Relaxed structures from a DFT study of an O vacancy near the interface of nitrided SiO2 on the polar faces of 4H-SiC

They can include metastable forms and reference structures, such as a clean host or a free molecule. Learned potentials proposed many of the starting structures, and made any amorphous part.

A periodic cell (C83H3N13O61Si122, charge +1, net moment 1 μB), relaxed in r2SCAN:
282
Lattice="11.0972 0 0 -0.4268 11.089 0 -0.4669 -0.38 26.8402" pbc="T T T"
C 7.983 0.71 0.553
C 2.025 2.082 0.706
C 3.284 7.308 0.715
C 0.201 7.969 0.728
C 10.123 2.949 0.807
C 6.338 6.523 0.757
N 5.002 1.389 0.926
C 1.21 5.077 0.872
N 8.374 8.798 0.897
N 5.404 9.576 0.874
N 2.446 10.263 0.949
N 10.54 10.984 0.905
N 7.093 3.618 0.979
N 4.192 4.298 0.973
N 9.252 5.838 1.015
Si 9.726 1.145 1.318
Si 5.028 7.864 1.29
Si 10.042 9.306 1.319
Si 7.102 10.017 1.263
Si 1.574 0.34 1.359
Si 6.678 1.913 1.358
Si 3.756 2.603 1.364
Si 0.76 3.348 1.43
Si 8.774 4.147 1.441
Si 5.841 4.787 1.442
Si 2.943 5.528 1.432
Si 8.047 7.088 1.409
Si 1.99 8.567 1.353
Si 4.137 10.769 1.367
Si -0.16 6.264 1.489
C 9.681 1.142 3.222
C 6.708 1.864 3.249
C 4.994 7.781 3.206
C 1.991 8.509 3.245
C 10.121 9.252 3.227
C 7.127 10.037 3.193
C 1.576 0.39 3.252
C 3.711 2.6 3.262
C 0.744 3.343 3.297
C 8.83 4.097 3.307
C 5.854 4.836 3.308
C 2.881 5.573 3.3
C -0.121 6.295 3.334
C 7.978 7.065 3.284
C 4.141 10.742 3.255
Si 6.275 0.148 3.883
Si 3.285 0.878 3.893
Si 0.298 1.613 3.888
Si 8.405 2.361 3.895
Si 5.425 3.097 3.902
Si 2.452 3.837 3.916
Si 10.546 4.568 3.93
Si 7.555 5.337 3.926
Si 4.582 6.071 3.909
Si 1.591 6.795 3.916
Si 9.687 7.548 3.914
Si 6.698 8.306 3.866
Si 3.71 9.015 3.87
Si 0.72 9.751 3.881
Si 8.834 10.497 3.856
C 6.276 0.142 5.787
C 3.29 0.877 5.79
C 0.3 1.611 5.783
C 8.412 2.355 5.79
C 5.432 3.097 5.793
C 2.447 3.838 5.801
C 10.549 4.572 5.81
C 7.558 5.329 5.808
C 4.58 6.067 5.798
C 1.588 6.795 5.806
C 9.687 7.542 5.801
C 6.695 8.287 5.776
C 3.712 9.008 5.779
C 0.726 9.742 5.78
C 8.835 10.485 5.763
Si 1.581 0.375 6.4
Si 9.69 1.114 6.397
Si 6.707 1.863 6.417
Si 3.727 2.603 6.411
Si 0.736 3.337 6.41
Si 8.833 4.087 6.408
Si 5.852 4.827 6.421
Si 2.876 5.567 6.415
Si -0.128 6.308 6.412
Si 7.978 7.054 6.419
Si 4.995 7.788 6.418
Si 2.008 8.518 6.422
Si 10.117 9.263 6.413
Si 7.128 10.003 6.408
Si 4.141 10.733 6.413
C 1.585 0.366 8.285
C 9.692 1.105 8.281
C 6.708 1.863 8.311
C 3.734 2.602 8.293
C 0.738 3.336 8.295
C 8.829 4.089 8.284
C 5.85 4.822 8.313
C 2.879 5.563 8.298
C -0.132 6.31 8.293
C 7.982 7.047 8.316
C 4.995 7.779 8.314
C 2.008 8.514 8.325
C 10.12 9.262 8.311
C 7.128 9.996 8.307
C 4.141 10.728 8.315
Si -0.115 -0.105 8.937
Si 7.989 0.629 8.936
Si 5 1.366 8.939
Si 2.037 2.078 8.889
Si 10.095 2.838 8.87
Si 7.133 3.592 8.935
Si 4.146 4.325 8.942
Si 1.165 5.094 8.888
Si 9.267 5.805 8.929
Si 6.274 6.547 8.942
Si 0.293 8.024 8.948
Si 8.414 8.773 8.941
Si 5.423 9.496 8.947
Si 3.29 7.281 8.953
Si 2.432 10.238 8.953
C 10.089 2.833 10.724
C 7.993 0.631 10.84
C 4.997 1.363 10.841
C 2.048 2.062 10.757
C 7.141 3.594 10.835
C 1.167 5.101 10.753
C 9.271 5.798 10.835
C 6.278 6.542 10.844
C 8.418 8.777 10.842
C -0.106 -0.101 10.852
C 4.149 4.321 10.852
C 3.283 7.27 10.866
C 0.283 8.016 10.864
C 5.419 9.483 10.854
C 2.429 10.229 10.872
Si 0.735 3.329 11.154
Si 9.712 1.141 11.444
Si 6.704 1.87 11.446
Si 8.867 4.061 11.438
Si 7.993 7.046 11.437
Si 1.593 0.389 11.507
Si 3.709 2.594 11.463
Si 5.863 4.817 11.47
Si 2.852 5.534 11.474
Si -0.122 6.271 11.472
Si 4.991 7.75 11.491
Si 1.989 8.498 11.48
Si 10.121 9.276 11.48
Si 7.125 9.998 11.461
Si 4.146 10.725 11.467
C 0.74 3.317 12.881
C 6.69 1.879 13.32
C 8.002 7.051 13.312
C 9.732 1.164 13.351
C 3.693 2.602 13.379
C 8.903 4.048 13.371
C 5.897 4.823 13.385
C 2.834 5.494 13.414
C -0.127 6.244 13.43
C 4.975 7.717 13.422
C 1.974 8.487 13.378
C 10.115 9.299 13.408
C 7.119 10.005 13.356
C 4.144 10.707 13.366
C 1.596 0.403 13.527
Si 0.365 1.832 13.911
Si 8.411 2.352 13.938
Si 2.224 3.728 13.887
Si -0.369 4.373 13.896
Si 7.642 5.319 13.907
Si 3.698 8.979 13.929
Si 6.265 0.156 13.957
Si 3.342 0.882 14.023
Si 5.427 3.12 13.992
Si 1.574 6.727 14.008
Si 9.683 7.567 13.954
Si 6.703 8.261 13.978
Si 8.811 10.548 13.962
Si 4.556 5.957 14.052
Si 0.715 9.729 14.086
C 0.758 3.305 15.202
O 7.855 5.448 15.539
H 6.723 8.249 15.462
O 3.655 0.962 15.65
O 8.404 2.179 15.581
O 3.5 8.918 15.564
O 8.58 10.717 15.612
N 6.318 0.4 15.705
O 4.544 5.675 15.701
N 9.528 7.722 15.7
N 5.39 3.102 15.758
N 1.622 6.769 15.8
N 0.729 9.36 15.87
Si 7.94 0.742 16.207
Si 5.077 1.462 16.303
H 0.748 3.259 16.294
Si 2.151 8.397 16.272
Si 8.935 6.265 16.398
O 10.307 5.345 16.556
Si 5.012 4.49 16.735
Si -0.63 8.718 16.728
Si 0.618 6.054 16.96
O 6.109 5.176 17.738
O 7.947 0.851 17.788
O 3.91 3.921 17.828
O 8.278 6.682 17.784
O -0.025 7.467 17.799
O 2.54 8.335 17.816
O 4.933 1.516 17.921
O 9.824 9.558 17.933
O 1.112 5.545 18.443
Si 6.888 6.335 18.54
O 6.023 7.699 18.68
O 0.291 0.61 18.836
Si 4.011 2.582 18.755
O 2.534 1.956 18.963
Si 7.634 0.386 19.293
Si 0.389 6.731 19.346
Si 2.504 8.831 19.338
O 6.022 10.357 19.339
Si 10.023 10.447 19.272
O 2.085 10.381 19.354
Si 1.74 0.713 19.571
Si 5.571 8.839 19.744
O 8.575 10.805 19.799
O 7.443 5.827 19.965
O 1.423 7.767 20.029
O 3.97 8.723 19.966
O 7.458 1.745 20.142
O 10.175 6.227 20.122
O 4.64 2.818 20.213
O -0.357 9.774 20.595
Si 8.805 5.53 20.783
O 8.957 3.913 20.874
O 6.246 8.458 21.148
O 1.443 0.83 21.169
Si 7.942 2.722 21.353
Si 5.146 2.637 21.738
O 6.568 3.411 21.886
Si 0.226 10.661 21.863
O 5.472 1.098 22.147
O 8.605 6.171 22.235
O 7.591 10.46 22.164
O 8.674 1.86 22.511
Si 6.611 9.231 22.51
O 3.998 3.138 22.737
O 10.528 0.053 22.771
O 1.277 9.9 22.827
Si 8.975 0.346 23.019
Si 1.253 5.919 23.022
O 5.297 9.825 23.231
O 1.843 4.453 23.375
O 7.362 8.196 23.45
Si 5.286 0.261 23.524
Si 7.73 6.637 23.507
O 2.35 7.017 23.484
O 6.384 5.747 23.648
O 3.718 0.28 23.831
O -0.111 6.183 23.829
Si 3.156 3.726 23.975
Si 2.058 10.401 24.172
O 8.626 0.023 24.579
O 4.157 4.747 24.73
O 4.611 7.368 24.725
O 6.14 0.866 24.777
Si 5.288 5.894 24.825
O 8.598 6.544 24.842
Si 3.018 7.593 24.831
O 2.576 2.628 25.013
O 2.63 9.136 24.973
O 1.515 0.182 25.112
O -0.085 2.171 25.203
Si 10.084 6.069 25.165
O 8.249 2.376 25.355
Si 7.595 0.869 25.526
O 9.952 4.479 25.479
Si 1.406 1.701 25.669
Si 9.711 2.919 25.833
O 2.521 6.753 26.133
O 6.112 5.844 26.206
O -0.322 7.171 26.164
H 0.784 4.706 26.621

A periodic cell (C83H3N13O61Si122), relaxed in r2SCAN:
282
Lattice="11.0972 0 0 -0.4268 11.089 0 -0.4669 -0.38 26.8402" pbc="T T T"
C 7.973 0.702 0.542
C 2.018 2.075 0.67
C 6.312 6.514 0.739
C 3.271 7.294 0.665
C 0.197 7.944 0.651
C 10.113 2.944 0.788
N 4.995 1.38 0.913
C 1.204 5.062 0.85
N 8.362 8.786 0.872
N 5.395 9.567 0.858
N 2.44 10.254 0.925
N 10.533 10.973 0.882
N 7.082 3.608 0.969
N 4.184 4.288 0.954
N 9.236 5.819 0.991
Si 7.093 10.007 1.248
Si 1.568 0.333 1.333
Si 9.718 1.136 1.3
Si 6.67 1.903 1.347
Si 3.746 2.593 1.344
Si 5.01 7.855 1.269
Si 1.982 8.553 1.311
Si 10.036 9.287 1.273
Si 0.752 3.337 1.408
Si 8.764 4.135 1.428
Si 5.83 4.777 1.43
Si 2.933 5.519 1.407
Si -0.171 6.25 1.445
Si 8.033 7.073 1.379
Si 4.129 10.76 1.351
C 1.571 0.382 3.231
C 9.676 1.132 3.206
C 6.701 1.854 3.238
C 3.703 2.591 3.245
C 4.982 7.772 3.189
C 1.984 8.497 3.213
C 10.118 9.236 3.193
C 7.121 10.026 3.178
C 4.134 10.733 3.24
C 0.738 3.333 3.279
C 8.822 4.087 3.294
C 5.846 4.826 3.296
C 2.874 5.565 3.28
C -0.128 6.287 3.3
C 7.967 7.053 3.261
Si 8.831 10.484 3.836
Si 6.269 0.137 3.872
Si 3.279 0.869 3.881
Si 0.294 1.604 3.875
Si 8.4 2.35 3.884
Si 5.417 3.087 3.892
Si 2.446 3.829 3.901
Si 10.54 4.561 3.912
Si 7.548 5.327 3.915
Si 4.574 6.062 3.898
Si 1.582 6.786 3.895
Si 9.68 7.536 3.891
Si 6.69 8.294 3.85
Si 3.701 9.005 3.854
Si 0.715 9.739 3.857
C 8.833 10.475 5.747
C 6.272 0.132 5.776
C 3.286 0.87 5.779
C 0.297 1.603 5.77
C 8.409 2.346 5.779
C 5.427 3.089 5.784
C 2.444 3.831 5.789
C 10.546 4.566 5.794
C 7.553 5.32 5.798
C 4.575 6.059 5.788
C 1.583 6.787 5.79
C 9.684 7.532 5.783
C 6.691 8.277 5.763
C 3.707 9 5.766
C 0.723 9.733 5.762
Si 1.579 0.366 6.392
Si 9.688 1.105 6.388
Si 6.703 1.855 6.411
Si 3.724 2.596 6.407
Si 0.734 3.331 6.402
Si 8.831 4.08 6.402
Si 5.848 4.82 6.417
Si 2.872 5.56 6.411
Si -0.131 6.3 6.405
Si 7.976 7.045 6.413
Si 4.991 7.779 6.413
Si 2.004 8.509 6.415
Si 10.115 9.253 6.403
Si 7.126 9.993 6.4
Si 4.137 10.725 6.407
C 1.585 0.358 8.277
C 9.691 1.098 8.27
C 6.706 1.856 8.304
C 3.733 2.598 8.289
C 0.738 3.331 8.287
C 8.829 4.083 8.278
C 5.848 4.816 8.31
C 2.878 5.557 8.294
C -0.131 6.303 8.287
C 7.983 7.039 8.311
C 4.993 7.771 8.31
C 2.006 8.505 8.319
C 10.121 9.253 8.303
C 7.128 9.987 8.299
C 4.139 10.721 8.308
Si -0.115 -0.113 8.934
Si 7.988 0.622 8.932
Si 4.998 1.36 8.939
Si 2.036 2.072 8.888
Si 10.096 2.831 8.866
Si 7.132 3.587 8.935
Si 1.166 5.089 8.894
Si 9.271 5.799 8.935
Si 6.275 6.541 8.947
Si 8.415 8.765 8.941
Si 5.422 9.489 8.946
Si 4.145 4.322 8.951
Si 3.289 7.273 8.96
Si 0.294 8.015 8.954
Si 2.431 10.228 8.956
C 10.094 2.827 10.718
C -0.104 -0.107 10.843
C 7.993 0.625 10.832
C 4.997 1.357 10.838
C 2.05 2.059 10.752
C 7.143 3.589 10.832
C 1.172 5.099 10.76
C 9.28 5.794 10.842
C 6.282 6.539 10.848
C 8.421 8.77 10.84
C 4.152 4.323 10.867
C 3.285 7.263 10.874
C 0.287 8.009 10.87
C 5.419 9.477 10.851
C 2.428 10.218 10.874
Si 0.739 3.326 11.161
Si 9.715 1.135 11.44
Si 6.705 1.864 11.445
Si 8.872 4.054 11.441
Si 1.595 0.385 11.509
Si 3.71 2.592 11.469
Si 5.875 4.815 11.49
Si 2.849 5.535 11.508
Si -0.111 6.268 11.504
Si 7.998 7.039 11.451
Si 4.992 7.745 11.505
Si 1.99 8.485 11.509
Si 10.125 9.271 11.489
Si 7.126 9.991 11.461
Si 4.145 10.717 11.472
C 0.746 3.318 12.887
C 9.734 1.159 13.34
C 6.692 1.873 13.316
C 8.013 7.048 13.323
C 7.12 9.999 13.35
C 3.698 2.602 13.381
C 8.913 4.036 13.358
C 5.922 4.824 13.411
C 4.978 7.716 13.432
C 1.977 8.472 13.404
C 10.123 9.3 13.405
C 4.145 10.701 13.367
C 1.6 0.406 13.506
C 2.834 5.496 13.46
C -0.112 6.241 13.471
Si 0.366 1.827 13.91
Si 8.416 2.347 13.931
Si 2.222 3.724 13.908
Si -0.365 4.369 13.912
Si 7.689 5.318 13.948
Si 6.265 0.15 13.956
Si 3.343 0.879 14.018
Si 5.434 3.118 13.998
Si 9.693 7.569 13.983
Si 6.711 8.255 13.987
Si 3.692 8.974 13.959
Si 8.814 10.543 13.955
Si 4.568 5.956 14.073
Si 1.578 6.72 14.147
Si 0.728 9.735 14.097
C 0.737 3.285 15.209
H 6.729 8.252 15.469
O 3.649 0.962 15.645
O 8.399 2.182 15.573
O 8.039 5.417 15.559
O 3.502 8.937 15.587
O 8.563 10.729 15.591
N 6.313 0.4 15.703
O 4.584 5.682 15.716
N 9.555 7.744 15.7
N 5.39 3.095 15.761
N 0.751 9.43 15.85
N 1.655 6.796 15.949
Si 7.936 0.746 16.206
Si 5.07 1.456 16.303
H 0.717 3.262 16.298
Si 2.15 8.449 16.346
Si 9.058 6.288 16.472
Si 5.041 4.489 16.742
Si -0.602 8.766 16.732
O 10.427 5.44 16.829
Si 0.661 6.277 17.329
O 6.167 5.149 17.72
O 7.937 0.864 17.786
O 3.94 3.934 17.84
O 8.271 6.755 17.775
O 0.057 7.72 17.803
O 9.73 9.684 17.832
O 4.919 1.508 17.921
O 2.59 8.485 17.883
Si 6.926 6.317 18.537
O 6.014 7.646 18.711
O 0.374 0.593 18.77
Si 4.03 2.595 18.764
O 1.208 5.715 18.788
O 2.547 2.01 19.015
Si 10.052 10.466 19.205
Si 7.675 0.393 19.299
Si 2.533 8.879 19.436
O 6.117 10.313 19.358
O 2.174 10.454 19.508
Si 1.76 0.748 19.598
O 9.083 -0.169 19.819
Si 5.614 8.811 19.764
O 7.496 5.759 19.936
O 4.027 8.764 20.018
O 7.441 1.743 20.154
O 4.694 2.829 20.208
O 1.533 7.859 20.23
O 10.217 6.188 20.281
Si 0.767 6.394 20.277
O -0.342 9.791 20.541
Si 8.83 5.501 20.814
O 8.977 3.877 20.936
O 1.348 0.905 21.173
O 6.294 8.397 21.166
Si 7.957 2.691 21.377
Si 5.172 2.598 21.731
Si 0.209 10.667 21.818
O 6.587 3.365 21.941
O 5.469 1.047 22.12
O 8.518 6.144 22.248
O 7.599 10.397 22.186
O 8.686 1.801 22.519
Si 6.606 9.179 22.53
O 4.015 3.067 22.731
Si 1.233 5.912 22.734
O 10.527 -0.033 22.795
O 1.301 9.926 22.759
Si 8.983 0.292 23.026
O 1.865 4.452 23.079
O 5.282 9.791 23.22
O 2.282 6.986 23.376
Si 5.284 0.229 23.506
Si 7.686 6.596 23.53
O 7.304 8.155 23.527
O 6.347 5.697 23.667
O -0.108 6.097 23.656
O 3.727 0.258 23.858
Si 3.087 3.732 23.857
Si 2.044 10.386 24.131
O 8.63 0.003 24.596
O 4.54 7.345 24.639
O 4.055 4.753 24.661
Si 2.939 7.543 24.741
O 6.141 0.843 24.755
Si 5.209 5.875 24.791
O 8.624 6.488 24.821
O 2.448 2.684 24.916
O 2.547 9.084 24.918
Si 10.139 6.035 25.041
O 1.512 0.17 25.083
O -0.144 2.098 25.183
O 8.222 2.377 25.346
O 10.005 4.453 25.429
Si 7.588 0.86 25.511
Si 1.37 1.69 25.622
Si 9.693 2.909 25.807
O 2.503 6.718 26.085
O -0.287 7.135 26.075
O 6.023 5.832 26.182
H 0.783 4.687 26.601

A periodic cell (C83H3N13O61Si122, charge +1, net moment 1 μB), relaxed in r2SCAN:
282
Lattice="11.0972 0 0 -0.4268 11.089 0 -0.4669 -0.38 26.8402" pbc="T T T"
C 7.97 0.704 0.54
C 0.195 7.944 0.644
C 2.013 2.077 0.668
C 6.308 6.514 0.733
C 3.265 7.293 0.657
C 10.109 2.946 0.785
C 1.2 5.062 0.849
N 4.991 1.382 0.912
N 8.359 8.788 0.871
N 5.392 9.57 0.857
N 2.437 10.257 0.926
N 10.53 10.975 0.881
N 7.079 3.61 0.97
N 4.181 4.288 0.955
N 9.232 5.821 0.992
Si 7.09 10.011 1.239
Si 1.564 0.337 1.326
Si 9.713 1.139 1.292
Si 6.667 1.904 1.341
Si 3.741 2.594 1.337
Si 5.008 7.859 1.26
Si 1.979 8.558 1.305
Si 10.033 9.291 1.265
Si 4.126 10.762 1.344
Si 0.748 3.337 1.402
Si 8.76 4.135 1.421
Si 5.826 4.778 1.425
Si 2.93 5.518 1.402
Si -0.175 6.25 1.439
Si 8.03 7.075 1.373
C 1.568 0.383 3.229
C 9.674 1.133 3.203
C 6.698 1.855 3.237
C 3.7 2.592 3.243
C 4.979 7.773 3.184
C 1.982 8.497 3.21
C 10.116 9.236 3.19
C 7.118 10.027 3.176
C 4.131 10.734 3.239
C 0.735 3.334 3.277
C 8.819 4.087 3.292
C 5.842 4.827 3.295
C 2.871 5.565 3.278
C -0.132 6.288 3.298
C 7.963 7.054 3.259
Si 6.687 8.297 3.845
Si 8.827 10.487 3.83
Si 6.265 0.139 3.868
Si 3.275 0.872 3.877
Si 0.29 1.606 3.869
Si 8.396 2.352 3.88
Si 5.413 3.089 3.888
Si 2.442 3.83 3.897
Si 10.536 4.562 3.907
Si 7.544 5.328 3.91
Si 4.57 6.063 3.893
Si 1.578 6.787 3.891
Si 9.677 7.537 3.886
Si 3.698 9.008 3.85
Si 0.71 9.743 3.853
C 8.831 10.474 5.744
C 6.27 0.132 5.775
C 3.284 0.87 5.778
C 0.296 1.603 5.768
C 8.407 2.346 5.777
C 5.426 3.089 5.782
C 2.442 3.831 5.787
C 10.544 4.565 5.792
C 7.551 5.32 5.796
C 4.573 6.06 5.786
C 1.581 6.787 5.788
C 9.681 7.532 5.781
C 6.688 8.277 5.761
C 3.704 9 5.765
C 0.722 9.733 5.761
Si 1.578 0.365 6.39
Si 9.687 1.103 6.385
Si 6.702 1.853 6.409
Si 3.723 2.596 6.405
Si 0.733 3.33 6.399
Si 8.83 4.079 6.399
Si 5.847 4.819 6.415
Si 2.872 5.558 6.408
Si -0.132 6.298 6.403
Si 7.974 7.043 6.411
Si 4.99 7.778 6.411
Si 2.003 8.508 6.414
Si 10.114 9.251 6.402
Si 7.125 9.991 6.398
Si 4.137 10.723 6.405
C 1.583 0.358 8.277
C 9.689 1.098 8.269
C 6.704 1.857 8.303
C 3.731 2.599 8.289
C 0.735 3.332 8.285
C 8.826 4.084 8.277
C 5.846 4.817 8.309
C 2.876 5.558 8.293
C -0.134 6.304 8.286
C 7.98 7.039 8.309
C 4.99 7.772 8.309
C 2.004 8.506 8.319
C 10.118 9.253 8.302
C 7.126 9.988 8.298
C 4.137 10.721 8.308
Si -0.116 -0.115 8.936
Si 7.987 0.621 8.934
Si 4.997 1.358 8.941
Si 2.035 2.071 8.89
Si 10.095 2.83 8.867
Si 7.132 3.586 8.937
Si 1.166 5.089 8.895
Si 9.27 5.798 8.937
Si 6.274 6.54 8.949
Si 8.414 8.764 8.943
Si 5.421 9.487 8.949
Si 4.146 4.322 8.954
Si 3.289 7.272 8.963
Si 0.294 8.014 8.957
Si 2.431 10.226 8.96
C 10.09 2.828 10.717
C -0.106 -0.106 10.844
C 7.99 0.626 10.832
C 4.994 1.359 10.838
C 2.048 2.059 10.754
C 7.141 3.591 10.832
C 1.169 5.101 10.76
C 9.277 5.795 10.843
C 6.279 6.54 10.848
C 8.419 8.772 10.84
C 4.15 4.324 10.867
C 3.282 7.264 10.874
C 0.284 8.009 10.871
C 5.416 9.478 10.851
C 2.425 10.219 10.875
Si 0.732 3.33 11.164
Si 9.71 1.138 11.446
Si 8.867 4.058 11.447
Si 1.59 0.387 11.519
Si 6.7 1.868 11.452
Si 3.705 2.596 11.477
Si 5.87 4.819 11.497
Si 2.844 5.537 11.515
Si -0.116 6.271 11.512
Si 7.994 7.042 11.457
Si 4.988 7.748 11.512
Si 1.985 8.487 11.516
Si 10.121 9.274 11.496
Si 7.121 9.994 11.467
Si 4.14 10.72 11.479
C 0.746 3.315 12.888
C 9.732 1.159 13.342
C 6.691 1.874 13.318
C 8.011 7.049 13.324
C 3.697 2.603 13.383
C 8.913 4.035 13.36
C 5.921 4.825 13.412
C 4.977 7.716 13.434
C 1.974 8.471 13.405
C 10.121 9.301 13.407
C 7.117 10 13.352
C 4.143 10.702 13.369
C 1.599 0.405 13.507
C 2.833 5.496 13.461
C -0.113 6.24 13.473
Si 0.362 1.828 13.917
Si 8.412 2.348 13.94
Si 2.218 3.726 13.915
Si -0.367 4.37 13.92
Si 6.262 0.152 13.966
Si 3.34 0.88 14.027
Si 5.431 3.121 14.009
Si 7.688 5.32 13.955
Si 9.69 7.572 13.992
Si 6.708 8.256 13.995
Si 3.688 8.975 13.965
Si 8.81 10.544 13.963
Si 4.565 5.957 14.082
Si 0.726 9.734 14.107
Si 1.575 6.721 14.158
C 0.733 3.287 15.213
H 6.726 8.253 15.475
O 3.647 0.964 15.648
O 8.398 2.183 15.577
O 8.04 5.418 15.56
O 3.498 8.94 15.59
O 8.559 10.731 15.594
N 6.31 0.403 15.706
O 4.58 5.681 15.719
N 9.551 7.747 15.703
N 5.388 3.097 15.765
N 0.75 9.429 15.852
N 1.654 6.796 15.95
Si 7.933 0.747 16.217
Si 5.067 1.458 16.313
H 0.713 3.263 16.302
Si 2.15 8.449 16.357
Si 9.056 6.29 16.481
Si -0.605 8.769 16.74
Si 5.039 4.492 16.753
O 10.426 5.442 16.825
Si 0.659 6.275 17.336
O 6.168 5.155 17.72
O 7.932 0.867 17.793
O 3.936 3.935 17.843
O 8.266 6.76 17.777
O 0.056 7.72 17.803
O 9.729 9.689 17.833
O 4.916 1.511 17.926
O 2.592 8.479 17.889
Si 6.922 6.322 18.545
O 6.008 7.649 18.713
O 0.368 0.597 18.776
Si 4.025 2.597 18.773
O 1.207 5.714 18.789
O 2.543 2.011 19.016
Si 10.049 10.469 19.212
Si 7.669 0.393 19.309
Si 2.531 8.88 19.443
O 6.109 10.316 19.36
O 2.169 10.454 19.501
Si 1.757 0.748 19.602
O 9.076 -0.174 19.823
Si 5.609 8.813 19.77
O 7.495 5.762 19.94
O 4.024 8.765 20.027
O 7.439 1.745 20.161
O 4.692 2.834 20.213
O 1.527 7.859 20.23
O 10.217 6.188 20.28
Si 0.766 6.393 20.282
O -0.343 9.79 20.544
Si 8.83 5.502 20.817
O 8.976 3.879 20.94
O 1.351 0.901 21.178
O 6.295 8.399 21.168
Si 7.957 2.693 21.383
Si 5.172 2.599 21.735
Si 0.209 10.664 21.822
O 6.586 3.365 21.948
O 5.464 1.045 22.119
O 7.594 10.403 22.189
O 8.52 6.147 22.251
O 8.688 1.805 22.525
Si 6.604 9.182 22.532
O 4.016 3.065 22.738
Si 1.236 5.912 22.732
O 10.527 -0.034 22.797
O 1.298 9.92 22.763
Si 8.983 0.294 23.026
O 1.863 4.451 23.081
O 5.278 9.789 23.222
O 2.29 6.983 23.374
Si 5.279 0.228 23.504
Si 7.685 6.602 23.53
O 7.303 8.16 23.531
O 6.346 5.702 23.667
O -0.104 6.103 23.657
O 3.723 0.256 23.863
Si 3.086 3.733 23.857
Si 2.04 10.384 24.133
O 8.632 0.008 24.599
O 4.052 4.756 24.665
O 4.539 7.347 24.661
Si 2.938 7.544 24.74
O 6.136 0.843 24.755
Si 5.208 5.874 24.79
O 8.623 6.491 24.824
O 2.447 2.687 24.922
O 2.54 9.081 24.926
Si 10.138 6.037 25.034
O 1.509 0.168 25.088
O -0.148 2.098 25.183
O 8.215 2.383 25.349
O 10.006 4.457 25.432
Si 7.584 0.864 25.503
Si 1.367 1.691 25.615
Si 9.69 2.913 25.8
O 2.494 6.716 26.086
O -0.287 7.138 26.075
O 6.026 5.824 26.184
H 0.779 4.686 26.599
